Relaxed crystal structures

KPt2Zn3 (P6/mmm), relaxed in r2SCAN:
{"group": "P6/mmm", "cell": {"a": 5.894, "c": 3.792}, "sites": [["K", "1a", 0, 0, 0], ["Pt", "2c", "1/3", "2/3", 0], ["Zn", "3g", 0.5, 0, 0.5]]}

NaPt2Zn3 (P6/mmm), relaxed in r2SCAN:
{"group": "P6/mmm", "cell": {"a": 5.444, "c": 4.013}, "sites": [["Na", "1a", 0, 0, 0], ["Pt", "2c", "1/3", "2/3", 0], ["Zn", "3g", 0.5, 0, 0.5]]}

BaIr2Zn3 (P6/mmm), relaxed in r2SCAN:
{"group": "P6/mmm", "cell": {"a": 5.866, "c": 3.825}, "sites": [["Ba", "1a", 0, 0, 0], ["Ir", "2c", "1/3", "2/3", 0], ["Zn", "3g", 0.5, 0, 0.5]]}

KAu2Zn3 (P6/mmm), relaxed in r2SCAN:
{"group": "P6/mmm", "cell": {"a": 5.944, "c": 3.975}, "sites": [["K", "1a", 0, 0, 0], ["Au", "2c", "1/3", "2/3", 0], ["Zn", "3g", 0.5, 0, 0.5]]}

BaPt2Zn3 (P6/mmm), relaxed in r2SCAN:
{"group": "P6/mmm", "cell": {"a": 5.864, "c": 3.941}, "sites": [["Ba", "1a", 0, 0, 0], ["Pt", "2c", "1/3", "2/3", 0], ["Zn", "3g", 0.5, 0, 0.5]]}

NaRhPtZn3 (P6/mmm), relaxed in r2SCAN:
{"group": "P6/mmm", "cell": {"a": 5.419, "c": 7.952}, "sites": [["Na", "1a", 0, 0, 0], ["Na", "1b", 0, 0, 0.5], ["Pt", "2c", "1/3", "2/3", 0], ["Rh", "2d", "1/3", "2/3", 0.5], ["Zn", "6i", 0.5, 0, 0.2531]]}

NaAu2Zn3 (P6/mmm), relaxed in r2SCAN:
{"group": "P6/mmm", "cell": {"a": 5.424, "c": 4.258}, "sites": [["Na", "1a", 0, 0, 0], ["Au", "2c", "1/3", "2/3", 0], ["Zn", "3g", 0.5, 0, 0.5]]}
